Relaxed structures: amorphous SiO2/HfO2 with an oxide layer of 75% Tc and 25% In

Each slab has the added oxide between SiO2 below and HfO2 above. Learned potentials melted, quenched and relaxed it. DFT then relaxed only its middle, for up to 12 steps.

A slab (Hf24In2O120Si24Tc6), relaxed in r2SCAN:
176
Lattice="10.5 0 0 0 10.5 0 0 0 32" pbc="T T F"
O 0.204 5.249 5.483
O 2.096 7.242 5.617
O 9.776 2.42 5.738
O 10 7.893 5.839
O 7.37 8.236 5.822
O 7.091 1.838 5.884
O 8.949 10.359 5.947
O 4.869 7.239 5.952
Si 0.604 6.722 6.104
Si 10.411 3.842 6.32
Si 8.625 1.405 6.37
Si 8.78 8.806 6.42
O 4.255 3.054 6.488
Si 3.409 7.758 6.461
O 3.461 9.398 6.486
Si 6.324 7.329 6.674
Si 5.748 2.313 6.771
O 1.421 3.504 6.903
O 7.015 5.874 6.863
O 9.135 4.276 7.233
O 5.224 0.851 7.292
Si 2.862 2.906 7.41
Si 3.783 0.12 7.517
O 2.651 1.291 7.479
O 6.499 3.457 7.643
Si 7.624 4.631 7.687
O 0.657 6.54 7.721
O 3.221 7.095 7.939
O 8.755 1.414 8.013
O 6.136 8.044 8.138
O 8.639 8.682 8.069
Si 1.826 6.92 8.763
O 3.176 3.6 8.868
Si 7.291 8.768 9.028
O 3.758 9.966 8.978
O 7.843 4.937 9.251
O 7.026 10.352 9.276
Si 8.108 1.014 9.494
O 1.751 8.329 9.622
O 1.948 5.732 9.822
O 7.437 2.373 9.99
Si 2.705 4.376 10.22
Si 2.957 9.284 10.236
O 7.842 8.231 10.443
Si 7.673 3.889 10.452
O 8.723 0.275 10.85
O 1.586 3.433 10.925
O 3.941 8.38 11.154
O 9.004 3.919 11.341
O 6.385 4.321 11.261
O 3.875 4.761 11.286
O 2.388 10.397 11.278
Si 7.83 9.502 11.527
O 6.202 9.493 11.775
Si 5.268 5.13 12.049
O 5.608 6.711 12.064
Si 5.187 8.292 12.194
O 9.832 6.225 12.331
Si 1.169 2.959 12.395
O 0.75 1.422 12.489
Si 9.383 4.745 12.68
Si 1.739 0.134 12.769
O 8.485 9.182 12.927
In 10.06 8.012 13.148
O 2.633 3.193 13.202
O 0.162 3.889 13.235
O 1.079 9.29 13.334
O 5.421 4.517 13.578
O 8.133 4.631 13.709
O 4.913 8.518 13.767
O 2.679 0.659 14.021
O 6.077 0.725 13.967
Si 6.772 4.222 14.478
O 1.578 6.482 14.566
Tc 2.821 2.981 14.972
O 6.856 2.759 15.133
O 9.539 7.229 15.154
Si 4.813 8.531 15.38
Tc 6.507 0.919 15.582
O 3.1 4.521 15.578
O 8.057 0.337 15.719
O 4.144 2.101 15.706
O 1.412 2.47 15.721
O 6.723 5.162 15.796
O 3.281 8.461 15.78
Tc 0.498 6.595 15.852
In 2.356 10.22 15.856
O 5.473 9.909 16.029
O 5.642 7.321 16.075
O 0.309 10.274 16.273
O 0.269 5.035 16.63
O 1.04 7.714 16.983
Tc 5.735 5.819 17.229
O 6.139 1.589 17.394
O 3.082 0.538 17.655
O 5.482 4.015 17.755
Hf 4.062 2.283 17.939
O 4.234 6.223 17.904
O 9.032 8.766 17.936
Tc 10.135 10.029 17.898
O 6.933 6.263 18.313
O 9.349 0.934 18.368
O 8.915 3.497 18.397
O 3.278 8.431 18.629
O 2.559 3.314 18.657
Hf 10.486 4.617 18.701
O 1.863 5.889 18.819
Hf 7.148 2.895 18.868
O 0.974 9.767 18.968
O 9.473 6.082 19.289
Tc 2.74 7.116 19.632
Hf 3.075 10.327 19.711
O 4.17 1.56 19.786
O 7.221 1.47 20.154
O 6.618 4.35 20.184
O 6.471 7.784 20.382
O 0.708 3.968 20.465
Hf 7.868 6.336 20.537
O 1.506 7.832 20.602
O 1.778 1.003 20.69
Hf 2.511 2.933 20.703
O 3.916 6.488 20.685
O 4.024 9.279 21.07
O 3.981 3.848 21.551
O 8.915 7.603 21.594
O 9.35 10.32 21.567
O 8.546 4.926 21.814
Hf 7.721 0.944 21.954
Hf 5.519 8.225 21.96
Hf 5.803 4.271 22.07
Hf 0.37 0.857 22.209
Hf 0.16 7.868 22.249
O 9.344 2.292 22.272
Hf 10.23 4.171 22.278
O 6.265 6.217 22.504
O 1.419 2.712 22.607
O 0.867 6.047 22.62
O 6.664 9.731 22.603
O 6.644 2.593 22.688
O 1.217 9.578 22.714
O 0.045 0.875 24.311
O 5.294 0.874 24.312
O 0.045 4.374 24.308
O 5.294 4.375 24.314
O 0.044 7.88 24.31
O 5.295 7.873 24.31
O 2.573 0.879 24.505
O 7.823 0.872 24.511
O 2.573 4.378 24.507
O 7.821 4.371 24.507
O 2.572 7.88 24.503
O 7.822 7.875 24.509
Hf 1.459 2.628 24.794
Hf 6.707 2.621 24.797
Hf 1.458 6.129 24.791
Hf 6.708 6.123 24.796
Hf 1.456 9.629 24.791
Hf 6.708 9.624 24.797
Hf 4.042 0.875 25.897
Hf 9.296 0.873 25.899
Hf 4.044 4.376 25.898
Hf 9.295 4.373 25.894
Hf 4.042 7.877 25.894
Hf 9.295 7.876 25.897
O 0.09 2.627 26.267
O 2.897 2.628 26.323
O 5.339 2.624 26.27
O 8.148 2.624 26.324
O 0.091 6.128 26.264
O 2.898 6.129 26.318
O 5.341 6.128 26.27
O 8.15 6.123 26.319
O 0.086 9.629 26.266
O 2.892 9.628 26.321
O 5.333 9.624 26.264
O 8.143 9.625 26.329

A slab (Hf24In2O120Si24Tc6), relaxed in r2SCAN:
176
Lattice="10.5 0 0 0 10.5 0 0 0 31" pbc="T T F"
O 7.592 0.254 5.061
O 5.003 0.852 5.052
O 8.409 8.034 5.067
O 2.281 0.068 5.338
O 10.147 10.115 5.287
O 7.334 5.437 5.439
O 4.732 4.597 5.502
O 6.743 2.852 5.607
Si 8.635 9.6 5.589
Si 6.46 1.243 5.722
O 3.147 2.494 5.805
O 2.041 4.934 5.775
Si 3.574 0.929 5.85
O 9.927 5.965 5.872
Si 8.407 6.592 5.897
Si 6.264 4.363 6.057
Si 3.355 4.049 6.19
Si 0.918 10.482 6.236
Si 0.693 5.272 6.643
O 0.814 1.424 6.958
O 8.428 9.501 7.198
O 3.861 0.274 7.326
O 6.341 0.931 7.314
O 0.218 3.897 7.308
O 7.872 6.981 7.389
O 0.94 9.397 7.44
O 5.873 8.886 7.505
O 6.105 4.55 7.689
O 3.555 4.084 7.816
O 1.153 6.205 7.87
Si 7.405 8.448 7.894
Si 0.314 2.493 8.049
Si 5.293 10.36 7.967
O 9.287 2.164 8.442
Si 4.897 4.13 8.729
Si 0.66 9.432 9.057
O 9.665 10.069 9.224
O 1.189 2.603 9.416
Si 0.813 6.431 9.425
O 5.549 2.865 9.47
O 7.184 8.308 9.535
O 5.085 0.072 9.581
Si 9.123 1.004 9.598
O 0.373 7.945 9.623
O 7.551 1.092 9.8
O 10.025 5.498 9.837
O 1.777 10.24 9.838
O 4.637 5.215 9.86
Si 6.852 2.456 10.35
O 2.204 6.242 10.258
O 7.986 3.64 10.483
O 4.605 7.656 10.512
Si 3.755 6.273 10.683
Si 6.149 8.169 10.797
Si 9.3 4.549 10.937
O 9.944 1.359 10.961
Si 0.705 2.372 10.963
Si 5.293 0.377 11.194
O 6.12 1.745 11.614
O 0.021 3.718 11.556
O 6.071 9.535 11.664
O 6.761 7.098 11.846
O 1.895 2.067 11.954
O 3.977 0.581 12.116
O 8.729 5.433 12.164
O 3.764 5.7 12.216
O 6.169 4.594 12.467
Si 7.251 5.805 12.603
Si 3.142 1.726 12.896
Si 4.625 4.596 13.007
O 3.984 3.14 13.107
O 8.017 1.244 14.13
O 8.476 9.035 14.063
O 2.624 1.221 14.337
O 7.384 6.075 14.252
O 4.874 5.301 14.499
O 0.058 0.245 14.862
Tc 8.823 10.469 14.854
O 1.255 8.039 14.971
Tc 6.28 5.678 15.635
Hf 1.819 0.676 16.075
O 6.318 4.035 16.221
O 5.643 7.099 16.371
Tc 1.497 7.394 16.507
O 3.827 4.09 16.634
O 0.416 6.003 16.63
O 8.332 10.335 16.56
O 3.03 6.758 16.685
O 3.713 1.211 16.852
O 2.525 9.444 16.878
O 7.659 5.849 17.017
O 1.763 2.547 17.123
O 5.809 10.19 17.131
O 8.127 2.368 17.337
O 0.286 0.605 17.51
Tc 3.622 2.839 17.693
O 0.58 8.017 18.001
Hf 7 0.916 18.11
O 5.407 2.524 18.12
In 10.271 2.529 18.052
O 8.374 7.98 18.128
Hf 4.167 9.838 18.103
Hf 7.291 4.103 18.225
O 9.432 4.359 18.262
In 9.679 9.586 18.284
Hf 9.597 6.356 18.39
Hf 6.432 7.22 18.511
O 5.484 5.305 18.714
O 4.621 8.076 18.658
O 2.999 3.574 19.233
O 3.478 0.943 19.459
O 7.787 5.83 19.528
O 8.213 10.485 19.47
O 5.714 0.153 19.677
O 7.615 2.833 19.827
O 0.12 2.422 20.144
O 10.326 6.452 20.207
O 0.333 9.622 20.15
Hf 4.166 5.189 20.324
O 6.666 8.114 20.344
O 2.67 6.454 20.433
O 5.117 2.959 20.734
Tc 4.675 1.326 20.815
O 2.823 9.441 21.154
Hf 8.918 2.844 21.265
Hf 7.376 9.811 21.274
O 5.554 5.865 21.447
Hf 1.677 2.796 21.527
Hf 7.429 6.396 21.495
Hf 1.145 6.084 21.591
Tc 1.211 9.646 21.62
O 0.384 4.22 21.889
O 3.017 4.33 21.899
O 5.762 0.557 21.975
O 8.495 1.008 21.997
O 3.309 1.398 21.999
O 8.33 4.621 22.037
O 0.855 0.832 22.061
O 8.376 8.172 22.08
O 0.702 8.079 22.265
O 1.933 2.785 23.671
O 7.181 2.789 23.682
O 1.93 6.289 23.675
O 7.177 6.291 23.688
O 1.928 9.78 23.671
O 7.176 9.784 23.684
O 4.462 2.785 23.872
O 9.709 2.787 23.876
O 4.46 6.285 23.869
O 9.706 6.286 23.876
O 4.457 9.782 23.877
O 9.705 9.782 23.88
Hf 3.348 1.033 24.154
Hf 8.596 1.034 24.166
Hf 3.346 4.534 24.154
Hf 8.594 4.535 24.169
Hf 3.343 8.033 24.157
Hf 8.59 8.034 24.17
Hf 0.686 2.783 25.259
Hf 5.931 2.783 25.266
Hf 0.681 6.283 25.262
Hf 5.926 6.284 25.269
Hf 0.685 9.78 25.261
Hf 5.93 9.782 25.269
O 1.979 1.031 25.625
O 7.226 1.036 25.637
O 1.979 4.53 25.628
O 7.226 4.531 25.643
O 1.979 8.036 25.635
O 7.226 8.038 25.648
O 4.784 1.035 25.688
O 10.039 1.034 25.688
O 4.783 4.537 25.685
O 10.038 4.537 25.69
O 4.783 8.03 25.688
O 10.037 8.031 25.692

A slab (Hf24In2O120Si24Tc6), relaxed in r2SCAN:
176
Lattice="10.5 0 0 0 10.5 0 0 0 32" pbc="T T F"
O 1.678 7.81 5.336
O 2.26 10.498 5.569
O 1.025 2.388 5.779
O 1.518 5.007 5.834
O 9.948 6.637 5.801
O 4.038 8.484 5.988
O 7.526 5.428 6.107
Si 1.042 6.544 6.118
Si 2.509 8.99 6.094
Si 2.102 1.363 6.444
O 3.497 2.172 6.434
O 5.747 3.474 6.509
O 9.637 4.157 6.527
O 5.216 6.1 6.469
O 5.687 0.768 6.594
Si 0.705 3.779 6.554
Si 9.001 5.64 6.656
Si 4.978 2.168 7.049
Si 6.244 4.941 6.955
Si 4.938 7.596 6.997
O 6.199 8.6 7.269
O 2.074 9.091 7.647
O 1.365 6.654 7.717
Si 6.011 10.142 7.735
O 1.629 1.094 7.993
O 8.922 6.267 8.148
O 0.963 3.523 8.156
O 7.383 0.137 8.403
O 4.189 7.248 8.365
O 9.574 1.588 8.452
O 6.573 4.87 8.562
Si 1.471 7.997 8.642
O 4.911 2.234 8.692
Si 0.591 2.062 8.796
O 4.709 10.22 8.761
O 10.448 8.305 9.069
Si 8.236 1.189 9.271
Si 9.48 7.049 9.444
O 7.49 2.571 9.486
Si 4.622 1.018 9.766
Si 6.957 4.011 9.887
Si 3.802 7.18 9.918
O 2.327 7.832 9.992
O 3.787 5.597 10.173
O 10.29 5.921 10.319
O 0.636 2.131 10.407
O 8.329 7.68 10.415
O 8.595 0.418 10.62
O 3.311 1.433 10.634
O 5.623 3.735 10.746
O 8.053 4.71 10.846
O 5.686 0.623 10.943
O 4.712 7.863 11.077
Si 4.476 4.705 11.31
Si 9.466 5.184 11.516
O 3.264 3.85 11.893
Si 0.354 2.378 11.987
Si 3.228 2.254 12.062
O 10.261 3.908 12.144
Si 8.336 7.779 12.051
Si 8.643 0.322 12.215
O 5.233 5.631 12.375
Si 5.303 7.235 12.469
Si 5.689 0.757 12.574
O 9.126 6.423 12.557
O 6.83 7.729 12.62
O 8.905 9.235 12.56
O 9.84 1.31 12.665
O 1.769 2.041 12.726
O 7.28 0.91 12.896
O 4.572 1.907 12.912
O 5.16 10.089 13.54
O 4.525 7.578 13.829
Hf 5.015 8.947 15.108
O 5.777 4.823 15.294
O 7.148 9.249 15.325
O 8.658 1.063 15.719
O 8.085 6.095 15.976
O 3.138 8.823 16.012
O 9.88 9.133 15.998
O 3.505 2.352 16.222
Tc 8.454 9.984 16.233
Tc 6.485 5.844 16.413
O 5.639 7.389 16.434
O 5.044 0.065 16.675
O 0.659 3.271 16.911
Tc 4.58 1.635 17.27
O 6.041 2.56 17.287
O 1.949 7.032 17.691
Tc 2.675 8.65 17.727
O 8.011 9.972 17.94
O 6.392 5.115 17.999
O 2.382 10.452 17.975
O 8.785 3.328 18.344
O 10.377 1.188 18.36
Tc 10.496 2.999 18.409
O 4.058 8.417 18.627
O 4.029 1.795 18.908
O 1.181 8.794 19.057
O 0.58 4.589 19.215
Hf 6.77 3.423 19.263
O 8.865 7.072 19.399
In 0.706 6.762 19.469
Hf 1.215 0.292 19.73
In 8.503 9.053 19.739
O 1.153 2.404 19.924
O 6.538 1.581 20.087
O 5.205 3.832 20.427
O 7.64 4.542 20.567
O 2.49 5.837 20.637
O 2.948 0.258 20.822
O 10.118 9.982 20.771
O 6.97 9.595 21.029
Hf 4.479 1.863 21.094
Hf 1.596 4.105 21.234
O 8.909 2.231 21.256
Hf 8.661 6.229 21.354
O 10.44 7.218 21.355
O 10.049 4.581 21.511
O 3.088 2.96 21.747
O 6.626 6.606 21.686
Hf 7.315 1.082 21.985
Hf 6.216 4.511 22.211
O 5.946 2.501 22.43
Hf 3.06 6.5 22.459
O 1.865 8.117 22.456
O 4.477 8.089 22.472
Hf 6.541 8.415 22.608
Hf 10.328 8.897 22.578
Hf 3.126 9.701 22.582
O 4.957 0.198 22.741
Tc 9.503 3.225 22.676
O 8.519 7.781 22.739
O 0.605 2.638 22.753
O 8.241 4.856 23.034
O 1.612 5.228 23.015
O 4.667 5.354 23.05
O 8.398 10.299 23.065
O 1.249 10.409 23.069
O 8.301 2.345 23.57
O 3.077 3.898 24.697
O 6.579 3.898 24.698
O 10.079 3.899 24.7
O 3.079 9.148 24.686
O 6.576 9.15 24.686
O 10.079 9.153 24.684
O 3.078 1.174 24.881
O 6.578 1.174 24.884
O 10.078 1.179 24.882
O 3.079 6.422 24.892
O 6.579 6.422 24.89
O 10.079 6.425 24.88
Hf 1.327 0.059 25.168
Hf 4.827 0.058 25.166
Hf 8.328 0.061 25.167
Hf 1.327 5.307 25.181
Hf 4.828 5.308 25.182
Hf 8.329 5.307 25.182
Hf 3.078 2.64 26.276
Hf 6.578 2.64 26.278
Hf 10.079 2.641 26.28
Hf 3.079 7.896 26.273
Hf 6.579 7.897 26.273
Hf 10.079 7.895 26.267
O 1.327 9.186 26.639
O 4.826 9.187 26.64
O 8.325 9.186 26.636
O 1.328 1.491 26.699
O 4.827 1.491 26.697
O 8.328 1.491 26.701
O 1.329 3.933 26.653
O 4.827 3.933 26.651
O 8.327 3.933 26.654
O 1.324 6.746 26.702
O 4.829 6.746 26.705
O 8.332 6.747 26.702

A slab (Hf24In2O120Si24Tc6), relaxed in r2SCAN:
176
Lattice="10.5 0 0 0 10.5 0 0 0 32" pbc="T T F"
O 5.72 2.302 5.433
O 0.426 2.668 5.368
O 3.056 2.138 5.49
O 8.345 2.953 5.52
O 6.562 4.777 5.998
Si 6.883 3.196 6.128
Si 9.728 3.36 6.228
Si 4.426 1.811 6.281
Si 1.737 2.535 6.323
O 4.343 6.039 6.323
O 10.031 4.957 6.353
O 3.531 8.483 6.401
O 1.696 6.511 6.502
O 4.562 0.267 6.657
Si 3.181 6.99 6.903
Si 5.746 5.693 7.047
O 1.871 3.975 7.092
Si 0.891 5.282 7.193
O 1.403 1.349 7.4
O 6.633 6.939 7.535
Si 4.098 9.515 7.524
O 4.299 2.592 7.704
O 6.863 2.815 7.723
O 9.836 2.84 7.782
O 9.449 0.381 8.257
Si 0.095 1.511 8.355
O 5.412 4.876 8.409
O 5.341 8.984 8.413
Si 5.512 3.273 8.523
O 3.284 7.019 8.537
O 7.892 8.933 8.585
O 0.522 5.616 8.732
Si 6.588 8.017 8.739
O 2.936 9.624 8.675
Si 8.466 10.182 9.413
Si 2.674 8.233 9.468
O 1.066 8.058 9.588
O 0.657 1.883 9.81
Si 0.349 6.654 9.926
O 7.074 0.255 10.139
O 5.447 2.894 10.06
O 9.264 6.793 10.136
O 6.715 7.29 10.207
O 9.4 9.834 10.702
O 3.389 8.193 10.88
O 3.072 2.179 11.02
Si 8.018 6.983 11.118
Si 1.463 2.169 11.167
O 1.091 6.121 11.251
Si 4.617 2.561 11.412
Si 6.381 0.04 11.645
O 1.002 3.589 11.794
O 5.56 9.141 11.915
O 5.38 1.248 11.971
O 7.9 5.523 11.954
O 0.86 1.03 12.118
Si 4.382 8.02 12.138
O 4.844 6.468 12.283
O 8.411 8.019 12.284
Si 8.979 9.575 12.268
O 4.674 3.822 12.399
Si 1.283 5.033 12.404
O 7.689 0.001 12.623
O 2.637 5.222 13.201
Si 4.315 5.197 13.242
O 10.184 9.737 13.305
O 10.455 5.395 13.393
O 3.437 8.29 13.418
O 2.815 0.764 13.595
Tc 8.679 5.191 13.573
Tc 1.195 0.365 13.858
O 8.374 3.605 13.942
O 5.599 1.504 14.729
O 4.911 5.328 14.68
O 7.947 6.144 14.701
O 0.578 1.546 14.853
O 1.662 9.424 14.928
Si 3.103 8.605 14.952
O 4.312 9.592 15.427
Tc 5.543 0.375 15.927
O 6.69 3.982 15.903
O 2.914 7.446 16.009
O 9.895 4.972 16.238
O 7.075 10.25 16.218
O 3.91 3.526 16.274
Tc 5.253 4.415 16.704
O 10.102 9.654 16.76
O 1.604 0.923 17.292
O 4.931 1.112 17.302
O 4.937 6.088 17.26
Tc 9.152 4.86 17.761
O 7.801 5.852 17.807
Hf 3.569 7.482 17.931
Tc 0.724 10.133 17.907
O 8.642 3.209 18.07
O 1.825 8.787 18.221
O 5.67 3.717 18.301
O 4.876 8.943 18.329
O 10.226 5.411 19.011
O 10.294 0.185 19.291
O 6.332 0.63 19.433
In 7.084 2.686 19.45
O 2.936 6.386 19.39
Si 4.964 10.187 19.363
O 3.532 0.373 19.518
O 7.855 4.185 20.86
O 8.313 1.701 20.965
O 5.169 9.53 20.977
O 1.307 1.834 21.107
O 8.289 6.79 21.148
O 5.02 6.899 21.142
O 4.912 4.364 21.163
O 1.423 4.738 21.228
Hf 3.307 5.668 21.227
In 10.037 5.653 21.201
O 1.351 9.778 21.229
O 8.395 9.698 21.311
Hf 10.116 0.504 21.425
Hf 2.949 0.674 21.444
O 4.881 1.551 21.448
Hf 6.684 0.473 21.607
Hf 6.593 5.749 21.585
O 10.372 7.32 22.442
O 2.966 7.269 22.469
Hf 1.324 3.237 22.648
Hf 4.907 8.325 22.633
Hf 8.344 3.12 22.671
Hf 8.463 8.261 22.656
O 10.05 1.981 22.848
Hf 4.826 3.077 22.753
Hf 1.416 8.525 22.754
O 6.718 1.978 23.013
O 3.001 2.08 22.96
O 9.966 4.507 23.049
O 6.652 7.244 23.009
O 3.174 4.553 23.129
O 3.231 9.787 23.077
O 6.646 4.527 23.188
O 6.525 9.72 23.169
O 10.136 9.77 23.168
O 1.365 3.375 24.816
O 4.867 3.375 24.812
O 8.375 3.373 24.816
O 1.365 8.626 24.805
O 4.866 8.627 24.806
O 8.37 8.622 24.807
O 8.368 0.65 24.997
O 1.365 0.653 24.999
O 4.869 0.653 25.001
O 1.363 5.9 25.007
O 4.865 5.899 25.009
O 8.367 5.899 25.008
Hf 3.113 4.786 25.298
Hf 6.616 4.787 25.299
Hf 10.115 4.782 25.302
Hf 3.115 10.039 25.285
Hf 6.617 10.036 25.289
Hf 10.116 10.033 25.285
Hf 1.365 2.118 26.395
Hf 4.868 2.122 26.394
Hf 8.369 2.115 26.395
Hf 1.364 7.374 26.391
Hf 4.863 7.375 26.392
Hf 8.366 7.372 26.394
O 3.116 0.971 26.814
O 6.62 0.971 26.817
O 10.114 0.966 26.815
O 3.117 3.413 26.769
O 6.615 3.413 26.769
O 10.117 3.41 26.777
O 3.113 6.225 26.822
O 6.615 6.227 26.821
O 10.113 6.223 26.825
O 3.112 8.666 26.758
O 6.612 8.667 26.764
O 10.116 8.665 26.763

A slab (Hf24In2O120Si24Tc6), relaxed in r2SCAN:
176
Lattice="10.5 0 0 0 10.5 0 0 0 32" pbc="T T F"
O 8.34 2.939 5.353
O 9.342 5.638 5.593
O 2.795 9.296 5.783
O 4.373 0.968 5.941
O 0.24 7.899 5.917
O 0.444 3.66 5.951
Si 9.357 4.074 6.039
O 2.63 5.498 6.058
O 7.881 7.636 6.314
O 5.598 9.187 6.364
O 5.832 3.13 6.482
Si 9.432 7.019 6.46
Si 4.148 9.952 6.489
O 2.979 3.093 6.558
Si 1.805 4.212 6.683
O 5.072 6.774 6.651
Si 1.552 8.604 6.656
Si 4.413 2.364 6.79
Si 7.42 2.819 6.761
Si 6.339 7.835 6.928
Si 3.541 6.37 7.106
O 8.438 3.956 7.437
O 2.469 7.542 7.521
O 0.802 9.751 7.52
O 7.462 1.465 7.695
O 9.897 6.681 8.001
O 1.189 4.68 8.14
O 3.784 10.035 8.081
O 4.423 2.023 8.378
O 3.766 5.393 8.381
O 6.7 7.83 8.505
O 9.77 1.144 8.746
Si 0.62 0.262 8.759
O 1.883 1.278 8.759
Si 3.447 0.871 8.943
Si 0.252 5.694 9.001
Si 8.202 1.289 9.149
O 7.842 2.665 9.919
O 1.119 6.69 9.901
Si 4.197 5.45 9.963
O 5.741 5.899 10.015
Si 6.543 7.304 10.02
O 9.764 4.998 10.087
O 0.746 9.832 10.069
O 7.969 0.079 10.223
O 3.795 0.528 10.454
O 7.972 6.881 10.648
O 4.008 4.02 10.69
O 3.44 6.59 10.87
O 5.822 8.456 10.888
Si 8.832 5.659 11.248
Si 1.895 6.774 11.293
Si 7.571 2.892 11.496
Si 0.843 9.663 11.663
Si 8.37 0.109 11.839
O 6.019 2.743 11.838
O 8.036 4.396 11.903
Si 3.487 0.582 12.03
O 1.463 8.181 11.984
Si 4.551 3.385 12.111
O 9.829 9.954 12.192
O 1.937 0.167 12.318
O 8.393 1.697 12.253
O 1.538 5.585 12.37
Si 5.814 9.005 12.43
O 3.628 2.111 12.52
O 9.624 6.381 12.479
O 7.212 9.828 12.63
O 4.552 10.037 12.69
O 4.576 4.469 13.269
Si 0.321 5.821 13.428
O 5.748 7.782 13.438
O 10.062 4.479 14.095
In 5.123 6.09 14.258
O 7.219 5.363 14.737
O 0.852 6.648 14.672
O 8.088 2.755 15.119
Tc 8.567 4.345 15.149
O 4.124 1.426 15.248
O 2.845 9.393 15.293
O 3.719 6.639 15.61
O 5.666 9.694 15.563
Hf 2.1 7.583 15.916
Tc 4.195 10.398 15.907
O 0.023 8.604 16.117
O 0.843 2.892 16.666
O 9.022 4.729 16.708
O 8.978 0.178 17.045
O 6.53 1.614 17.105
Tc 10.208 9.632 17.467
O 3.987 10.452 17.65
O 1.171 0.042 17.777
O 2.123 8.01 17.889
O 1.251 5.077 18.142
Tc 1.313 3.306 18.224
O 2.897 2.788 18.372
O 6.691 3.953 18.47
Tc 6.661 2.268 18.652
O 9.769 8.728 18.863
Hf 2.679 9.721 19.142
O 0.275 2.193 19.178
O 5.218 1.548 19.448
O 8.101 1.682 19.386
In 2.436 6.444 19.387
O 4.051 5.336 19.595
O 3.625 8.22 19.964
O 1.235 9.972 20.472
O 1.364 4.069 20.638
O 0.883 6.908 20.635
O 3.715 0.147 20.86
Hf 10.05 1.655 21.02
O 3.885 2.949 21.011
O 6.285 3.141 20.995
O 9.12 10.343 21.049
O 9.201 3.511 21.102
O 8.915 6.874 21.117
O 6.153 10.479 21.145
Hf 5.033 4.945 21.199
O 5.826 6.892 21.167
Hf 10.241 8.543 21.244
Hf 10.372 5.264 21.437
Hf 4.979 8.745 21.427
Tc 4.997 1.62 21.492
O 1.168 1.649 22.209
Hf 2.24 3.556 22.444
Hf 7.483 6.863 22.538
Hf 2.232 10.286 22.497
Hf 7.732 3.471 22.55
Hf 7.7 10.293 22.555
O 3.772 4.881 22.729
O 6.496 5.049 22.701
O 6.213 1.69 22.841
O 6.472 8.661 22.827
O 0.934 8.903 22.751
O 3.763 1.498 22.934
O 8.838 1.631 22.874
O 8.908 8.639 22.942
O 3.737 8.899 22.901
O 0.97 4.908 22.986
O 8.912 5.155 23.006
O 2.536 3.382 24.637
O 7.787 3.381 24.627
O 2.537 6.88 24.638
O 7.788 6.881 24.627
O 2.536 10.383 24.638
O 7.787 10.382 24.628
O 5.061 3.377 24.832
O 10.314 3.378 24.827
O 5.062 6.876 24.831
O 10.315 6.879 24.825
O 5.061 10.377 24.832
O 10.313 10.377 24.829
Hf 3.948 1.628 25.124
Hf 9.201 1.627 25.112
Hf 3.948 5.127 25.124
Hf 9.2 5.128 25.112
Hf 3.95 8.627 25.122
Hf 9.201 8.627 25.112
Hf 1.283 3.377 26.22
Hf 6.538 3.376 26.214
Hf 1.283 6.877 26.219
Hf 6.537 6.876 26.213
Hf 1.284 10.376 26.22
Hf 6.538 10.376 26.214
O 0.137 1.627 26.64
O 2.578 1.63 26.596
O 5.391 1.626 26.645
O 7.831 1.63 26.584
O 0.136 5.128 26.641
O 2.578 5.127 26.595
O 5.39 5.127 26.645
O 7.83 5.129 26.582
O 0.136 8.626 26.642
O 2.578 8.629 26.594
O 5.39 8.626 26.645
O 7.83 8.629 26.582
